Relaxed structures: F-43m GaP(110) on Fm-3m BaF2(111)

4 cells of GaP(110) on 5 of BaF2(111), with [1-10] along [1-21]; the film is strained by +0.1% and −1.9% in the plane and +0.4% along its normal. The learned potential PET-MAD placed the film on the substrate, for up to three pairs of terminations. DFT then relaxed up to 6 Å on each side of the interface, with the rest of the substrate held and the rest of the film rigid, and the same atoms of each slab alone.

The interface (30 Ba, 60 F, 40 Ga and 40 P atoms), relaxed in r2SCAN+rVV10:
170
Lattice="0 7.5386 0 -10.881 -3.7693 0 0 0 53.76" pbc="T T F"
F -8.704 -0.002 7.28
F -4.352 -0.002 7.28
F -6.528 3.768 7.28
F -2.176 3.768 7.28
F 0 7.537 7.28
Ba -8.708 -2.518 8.105
Ba -6.532 1.251 8.105
Ba -2.179 1.251 8.105
Ba -4.355 5.02 8.105
Ba -0.003 5.02 8.105
F -6.529 -1.26 9.013
F -8.706 2.509 9.013
F -4.353 2.509 9.013
F -0.001 2.509 9.013
F -2.177 6.278 9.013
F -8.704 -2.511 10.749
F -6.528 1.258 10.749
F -2.175 1.258 10.749
F -4.352 5.028 10.749
F 0.001 5.027 10.749
Ba -6.533 -1.257 11.659
Ba -8.709 2.512 11.659
Ba -4.357 2.512 11.659
Ba -0.004 2.512 11.659
Ba -2.181 6.282 11.659
F -8.705 0 12.56
F -4.352 0 12.56
F 0 0 12.56
F -6.529 3.769 12.56
F -2.176 3.769 12.56
F -6.529 -1.256 14.337
F -8.705 2.513 14.337
F -4.352 2.513 14.337
F 0 2.513 14.337
F -2.176 6.282 14.337
Ba -8.705 0 15.225
Ba -4.352 0 15.225
Ba 0 0 15.225
Ba -6.529 3.769 15.225
Ba -2.176 3.769 15.225
F -8.705 -2.513 16.114
F -6.529 1.256 16.114
F -2.176 1.256 16.114
F -4.352 5.026 16.114
F 0 5.026 16.114
F -8.705 0 17.891
F -4.352 0 17.891
F 0 0 17.891
F -6.529 3.769 17.891
F -2.176 3.769 17.891
Ba -8.705 -2.513 18.779
Ba -6.529 1.256 18.779
Ba -2.176 1.256 18.779
Ba -4.352 5.026 18.779
Ba 0 5.026 18.779
F -6.529 -1.256 19.668
F -8.705 2.513 19.668
F -4.352 2.513 19.668
F 0 2.513 19.668
F -2.176 6.282 19.668
F -8.705 -2.513 21.444
F -6.529 1.256 21.444
F -2.176 1.256 21.444
F -4.352 5.026 21.444
F 0 5.026 21.444
Ba -6.503 -1.274 22.282
Ba -4.358 2.524 22.294
Ba -10.866 -1.234 22.371
Ba -8.754 2.532 22.395
Ba -2.167 6.255 22.352
F -8.624 -0.012 23.163
F -0.069 0.029 23.228
F -4.366 0.06 23.191
F -2.189 3.705 23.22
F -6.513 3.752 23.287
F -10.836 1.175 24.819
F -6.443 -1.252 24.923
F -4.246 2.658 25.029
F -2.54 6.238 25.011
F -10.734 -1.574 25.142
F -8.648 2.79 25.121
Ba -8.649 0.059 25.734
Ba -4.48 0.205 25.81
Ba -1.936 3.709 25.831
Ba -6.457 3.798 25.944
Ba -0.225 7.277 25.89
F -6.633 1.355 26.605
F -2.083 1.372 27.17
F -7.396 -1.856 27.426
F -1.611 5.601 27.592
P -4.118 3.555 28.669
P -9.684 -0.189 28.803
P -9.517 3.564 28.765
P -4.191 -0.301 28.886
Ga -2.893 1.595 29.015
Ga -8.294 -2.024 29.115
Ga -2.784 5.432 29.113
Ga -8.408 1.645 29.33
Ga -5.323 3.565 30.712
Ga -10.843 -0.222 30.84
P -1.318 1.649 30.775
Ga -10.798 3.544 30.768
P -6.749 -2.119 30.852
Ga -5.372 -0.253 30.858
P -6.704 1.665 30.867
P -1.301 5.437 30.894
Ga -2.643 1.662 32.745
P -9.489 3.545 32.747
P -4.041 3.542 32.725
Ga -8.092 -2.129 32.775
P -9.466 -0.235 32.758
P -4.029 -0.219 32.782
Ga -8.1 1.669 32.783
Ga -2.666 5.43 32.79
P -6.746 -2.111 34.693
Ga -10.81 -0.227 34.693
Ga -5.369 -0.227 34.693
P -6.746 1.658 34.693
P -1.305 1.658 34.693
Ga -10.81 3.542 34.693
Ga -5.369 3.542 34.693
P -1.305 5.427 34.693
Ga -8.09 -2.112 36.622
P -9.466 -0.227 36.622
P -4.026 -0.226 36.622
Ga -8.09 1.658 36.622
Ga -2.649 1.658 36.622
P -9.466 3.543 36.622
P -4.026 3.543 36.622
Ga -2.649 5.427 36.622
P -6.746 -2.111 38.551
Ga -10.81 -0.227 38.551
Ga -5.369 -0.227 38.551
P -6.746 1.658 38.551
P -1.305 1.658 38.551
Ga -10.81 3.542 38.551
Ga -5.369 3.542 38.551
P -1.305 5.427 38.551
Ga -8.09 -2.112 40.48
P -9.466 -0.227 40.48
P -4.026 -0.226 40.48
Ga -8.09 1.658 40.48
Ga -2.649 1.658 40.48
P -9.466 3.543 40.48
P -4.026 3.543 40.48
Ga -2.649 5.427 40.48
P -6.768 -2.112 42.422
Ga -10.825 -0.227 42.381
Ga -5.384 -0.227 42.381
P -6.768 1.658 42.422
P -1.328 1.658 42.422
Ga -10.825 3.542 42.381
Ga -5.384 3.542 42.381
P -1.328 5.427 42.422
P -9.467 -0.229 44.314
P -4.027 -0.229 44.314
P -9.467 3.54 44.314
P -4.027 3.54 44.314
Ga -8.087 -2.114 44.409
Ga -8.087 1.655 44.409
Ga -2.647 1.655 44.409
Ga -2.647 5.425 44.409
Ga -5.752 -0.232 45.858
Ga -5.752 3.537 45.858
Ga -0.312 3.537 45.858
Ga -0.312 7.306 45.858
P -6.909 -2.117 46.473
P -6.909 1.652 46.473
P -1.468 1.652 46.473
P -1.468 5.421 46.473

The strained slab of F-43m GaP(110) alone (40 Ga and 40 P atoms), relaxed in r2SCAN+rVV10:
80
Lattice="0 7.5386 0 -10.881 -3.7693 0 0 0 32" pbc="T T F"
P -9.616 -0.227 7.115
P -4.175 -0.226 7.116
P -9.617 3.543 7.114
P -4.176 3.543 7.114
Ga -8.461 -2.111 7.728
Ga -8.461 1.658 7.727
Ga -3.02 1.659 7.728
Ga -3.02 5.428 7.728
Ga -10.795 -0.223 9.177
Ga -5.354 -0.223 9.177
Ga -10.796 3.546 9.178
Ga -5.354 3.546 9.177
P -6.734 -2.109 9.271
P -6.734 1.661 9.269
P -1.294 1.661 9.271
P -1.293 5.43 9.27
Ga -8.091 -2.105 11.204
P -9.476 -0.221 11.162
P -4.036 -0.221 11.162
Ga -8.09 1.663 11.204
Ga -2.651 1.664 11.204
P -9.475 3.548 11.162
P -4.035 3.55 11.163
Ga -2.649 5.434 11.204
P -6.731 -2.105 13.106
Ga -10.795 -0.221 13.106
Ga -5.355 -0.221 13.106
P -6.731 1.664 13.106
P -1.29 1.664 13.106
Ga -10.795 3.549 13.106
Ga -5.355 3.549 13.106
P -1.29 5.434 13.106
Ga -8.075 -2.105 15.035
P -9.451 -0.22 15.035
P -4.011 -0.22 15.035
Ga -8.075 1.664 15.035
Ga -2.634 1.664 15.035
P -9.451 3.549 15.035
P -4.011 3.549 15.035
Ga -2.634 5.433 15.035
P -6.731 -2.105 16.964
Ga -10.795 -0.221 16.964
Ga -5.355 -0.221 16.964
P -6.731 1.664 16.964
P -1.29 1.664 16.964
Ga -10.795 3.549 16.964
Ga -5.355 3.549 16.964
P -1.29 5.434 16.964
Ga -8.075 -2.105 18.893
P -9.451 -0.22 18.893
P -4.011 -0.22 18.893
Ga -8.075 1.664 18.893
Ga -2.634 1.664 18.893
P -9.451 3.549 18.893
P -4.011 3.549 18.893
Ga -2.634 5.433 18.893
P -6.754 -2.106 20.836
Ga -10.81 -0.221 20.794
Ga -5.37 -0.221 20.794
P -6.754 1.664 20.836
P -1.313 1.664 20.836
Ga -10.81 3.548 20.794
Ga -5.37 3.548 20.794
P -1.313 5.433 20.836
P -9.452 -0.223 22.727
P -4.012 -0.223 22.727
P -9.452 3.546 22.727
P -4.012 3.546 22.727
Ga -8.072 -2.108 22.822
Ga -8.072 1.661 22.822
Ga -2.632 1.661 22.822
Ga -2.632 5.431 22.822
Ga -5.738 -0.226 24.271
Ga -5.738 3.543 24.271
Ga -0.297 3.543 24.271
Ga -0.297 7.313 24.271
P -6.894 -2.111 24.886
P -6.894 1.658 24.886
P -1.453 1.658 24.886
P -1.453 5.427 24.886
